Relaxed structures from a DFT study of the aqueous cleavage of the Si-N bond of SiH(NH2)2-NHSiH3 (a cluster model of hydrogen-rich nitride or polysilazane) by acid hydrolysis with H3O⁺; 3 further explicit waters

They can include metastable forms and fragments. Learned potentials proposed many of the starting structures.

The reactants' complex (18 H, 3 N, 4 O and 2 Si atoms, charge +1, singlet), relaxed in B3LYP-D4 in a continuum of water:
27
pbc="F F F"
N -1.374 -0.22 -1.043
Si -0.586 -1.729 -0.373
N -0.092 -1.205 1.185
N 0.76 -2.194 -1.294
Si 2.42 -1.657 -1.306
O -1.029 2.614 2.114
O 0.569 1.798 -1.495
O -2.927 1.039 0.918
O 1.196 1.324 1.126
H -2.025 0.225 -0.341
H -0.667 0.518 -1.291
H -1.651 -2.743 -0.473
H 0.954 1.708 -0.591
H -0.824 -0.861 1.81
H -3.269 0.438 1.598
H 2.828 -1.307 0.073
H 3.251 -2.768 -1.826
H 2.625 -0.466 -2.171
H 0.544 -2.877 -2.026
H 1.273 1.517 -2.099
H 0.865 0.39 1.182
H -0.173 2.241 1.795
H 0.511 -1.843 1.707
H 2.068 1.331 1.551
H -2.27 1.615 1.387
H -1.054 3.52 1.772
H -1.922 -0.406 -1.892

The products' complex (18 H, 3 N, 4 O and 2 Si atoms, charge +1, singlet), relaxed in B3LYP-D4 in a continuum of water:
27
pbc="F F F"
N 1.026 -2.613 -1.961
Si 1.011 -0.804 -1.142
N 1.09 1.002 -0.393
N -2.269 0.796 0.342
Si -2.828 2.147 -0.607
O -0.617 -0.944 -1.001
O -0.058 1.33 2.339
O 2.018 -1.297 0.102
O 1.506 -0.857 2.809
H 0.446 -2.614 -2.808
H 0.647 -3.349 -1.354
H 1.62 -0.29 -2.387
H 2.064 1.316 -0.339
H 0.689 1.126 0.556
H -3.001 0.16 0.667
H -3.669 3.121 0.14
H -1.629 2.859 -1.115
H -3.621 1.612 -1.739
H -1.671 1.034 1.143
H -1.187 -0.263 -0.53
H 1.698 -1.048 1.863
H 0.293 2.096 2.817
H 0.485 0.559 2.638
H 1.962 -2.917 -2.253
H 2.362 -2.203 0.089
H 0.612 1.672 -1.004
H 1.019 -1.633 3.127

An intermediate (18 H, 3 N, 4 O and 2 Si atoms, charge +1, singlet), relaxed in B3LYP-D4 in a continuum of water:
27
pbc="F F F"
N 0.141 -2.001 -2.302
Si 0.752 -0.864 -0.795
N 1.507 0.269 0.662
N -0.534 -1.448 0.232
Si -0.542 -1.793 1.946
O 0.72 3.035 -1.016
O 0.504 0.437 -1.778
O -2.443 0.809 0.294
O -0.481 2.389 1.345
H 0.2 -3.003 -2.088
H -0.822 -1.815 -2.605
H 2.046 -1.58 -0.836
H 2.286 0.813 0.276
H 0.857 0.96 1.074
H -1.846 0.039 0.162
H -1.677 -2.706 2.209
H 0.728 -2.43 2.382
H -0.707 -0.547 2.734
H -1.178 -2.078 -0.251
H 0.638 1.369 -1.469
H -1.283 1.903 1.027
H 1.627 3.341 -0.866
H 1.92 -0.27 1.431
H -0.774 2.955 2.074
H -2.689 1.091 -0.601
H 0.315 2.97 -0.117
H 0.735 -1.844 -3.123

An intermediate (18 H, 3 N, 4 O and 2 Si atoms, charge +1, singlet), relaxed in B3LYP-D4 in a continuum of water:
27
pbc="F F F"
N 0.39 -1.717 0.161
Si -0.544 -0.547 -0.729
N -0.414 -1.659 -2.37
N 0.235 0.782 -1.512
Si 0.224 2.467 -1.11
O -2.927 0.167 2.275
O 1.301 0.877 2.38
O -0.76 0.516 0.827
O 2.901 -0.521 0.666
H 0.194 -1.807 1.158
H 3.486 -1.175 1.078
H -2.017 -0.659 -0.793
H -0.892 -1.211 -3.158
H 0.546 -1.85 -2.681
H -3.1 -0.772 2.452
H -1.148 2.996 -0.898
H 1.021 2.798 0.098
H 0.827 3.181 -2.265
H 1.54 1.817 2.401
H -1.595 0.375 1.371
H -3.728 0.485 1.826
H 0.018 0.673 1.462
H 2.006 0.439 1.837
H 0.534 -2.645 -0.234
H 0.682 0.588 -2.407
H -0.865 -2.572 -2.242
H 2.084 -1.026 0.405

An intermediate (18 H, 3 N, 4 O and 2 Si atoms, charge +1, singlet), relaxed in B3LYP-D4 in a continuum of water:
27
pbc="F F F"
N 0.065 -1.907 0.402
Si -0.972 -0.735 -0.392
N -0.299 -1.556 -2.176
N -0.296 0.82 -0.924
Si -1.263 2.28 -0.765
O 2.711 -1.116 0.656
O 0.258 1.048 2.787
O -1.54 0.027 1.086
O 1.793 1.245 0.764
H -0.143 -2.06 1.389
H 2.298 0.34 0.73
H -2.318 -1.129 -0.88
H -0.735 -1.092 -2.98
H 0.715 -1.506 -2.321
H 3.202 -1.317 -0.156
H -2.713 2.023 -0.941
H -1.047 2.936 0.545
H -0.811 3.205 -1.835
H -0.062 1.892 3.141
H -2.285 -0.422 1.51
H 1.781 -1.472 0.512
H -0.492 0.681 2.235
H 1.273 1.245 1.659
H 0.203 -2.813 -0.045
H 0.188 0.801 -1.823
H -0.556 -2.546 -2.247
H 1.044 1.129 0.069

An intermediate (18 H, 3 N, 4 O and 2 Si atoms, charge +1, singlet), relaxed in B3LYP-D4 in a continuum of water:
27
pbc="F F F"
N -0.666 -2.105 1.584
Si 0.39 -0.661 0.718
N 0.664 -1.784 -0.753
N 1.706 0.619 -0.164
Si 1.586 2.268 0.553
O -1.659 1.341 -1.667
O -0.814 0.361 0.621
O 0.418 0.085 -2.851
O -3.171 0.208 1.817
H -0.973 -1.777 2.506
H -0.144 -2.974 1.747
H 1.396 -0.83 1.785
H 0.561 -1.239 -1.644
H 1.612 -2.187 -0.768
H 2.663 0.252 -0.075
H 1.352 2.112 2.003
H 2.877 2.954 0.32
H 0.492 2.985 -0.125
H 1.532 0.678 -1.179
H -1.557 2.304 -1.637
H -0.393 0.59 -2.578
H -1.344 1.015 -0.768
H 0.016 -2.579 -0.816
H -2.267 0.26 1.388
H 0.299 -0.145 -3.785
H -3.053 0.604 2.692
H -1.522 -2.357 1.076

An intermediate (18 H, 3 N, 4 O and 2 Si atoms, charge +1, singlet), relaxed in B3LYP-D4 in a continuum of water:
27
pbc="F F F"
N -1.633 -1.063 -1.788
Si -1.081 -0.441 0.028
N -0.446 -0.066 1.875
N 0.145 0.666 -0.683
Si -0.231 2.249 -1.288
O 0.351 -1.86 -0.108
O 2.739 -1.445 0.86
O -2.287 0.776 0.104
O 2.346 1.225 1.057
H -0.894 -1.581 -2.273
H -2.446 -1.685 -1.74
H -1.888 -1.57 0.592
H -0.313 0.937 2.035
H -1.134 -0.386 2.564
H 0.816 0.186 -1.286
H 0.999 2.763 -1.95
H -1.322 2.293 -2.301
H -0.584 3.177 -0.187
H 0.051 -2.719 0.232
H 1.56 1.111 0.459
H 2.73 -0.464 1.015
H 2.843 -1.846 1.737
H 1.283 -1.711 0.267
H -1.897 -0.282 -2.396
H -3.119 0.497 0.51
H 0.441 -0.52 2.114
H 2.975 1.76 0.549

An intermediate (18 H, 3 N, 4 O and 2 Si atoms, charge +1, singlet), relaxed in B3LYP-D4 in a continuum of water:
27
pbc="F F F"
N 1.461 -0.268 -0.554
Si 0.092 1.079 -0.012
N 1.12 2.351 -1.14
N -0.77 -0.317 1.143
Si -0.209 -0.288 2.845
O -0.991 -1.975 -2.402
O -1.127 2.246 0.373
O 0.005 -2.892 -0.041
O -0.798 0.528 -1.394
H 1.242 -1.228 -0.258
H 2.377 -0.043 -0.155
H 0.994 1.431 1.142
H 1.168 2.084 -2.129
H 0.67 3.271 -1.11
H -0.643 -1.269 0.75
H -0.988 -1.288 3.611
H -0.439 1.066 3.386
H 1.222 -0.649 2.84
H -1.78 -0.137 1.089
H -1.923 -2.144 -2.607
H -0.429 -2.742 -0.918
H -0.922 2.773 1.157
H 2.084 2.49 -0.818
H -1.648 0.98 -1.488
H -0.387 -3.7 0.321
H -0.963 -1.042 -2.061
H 1.582 -0.315 -1.571
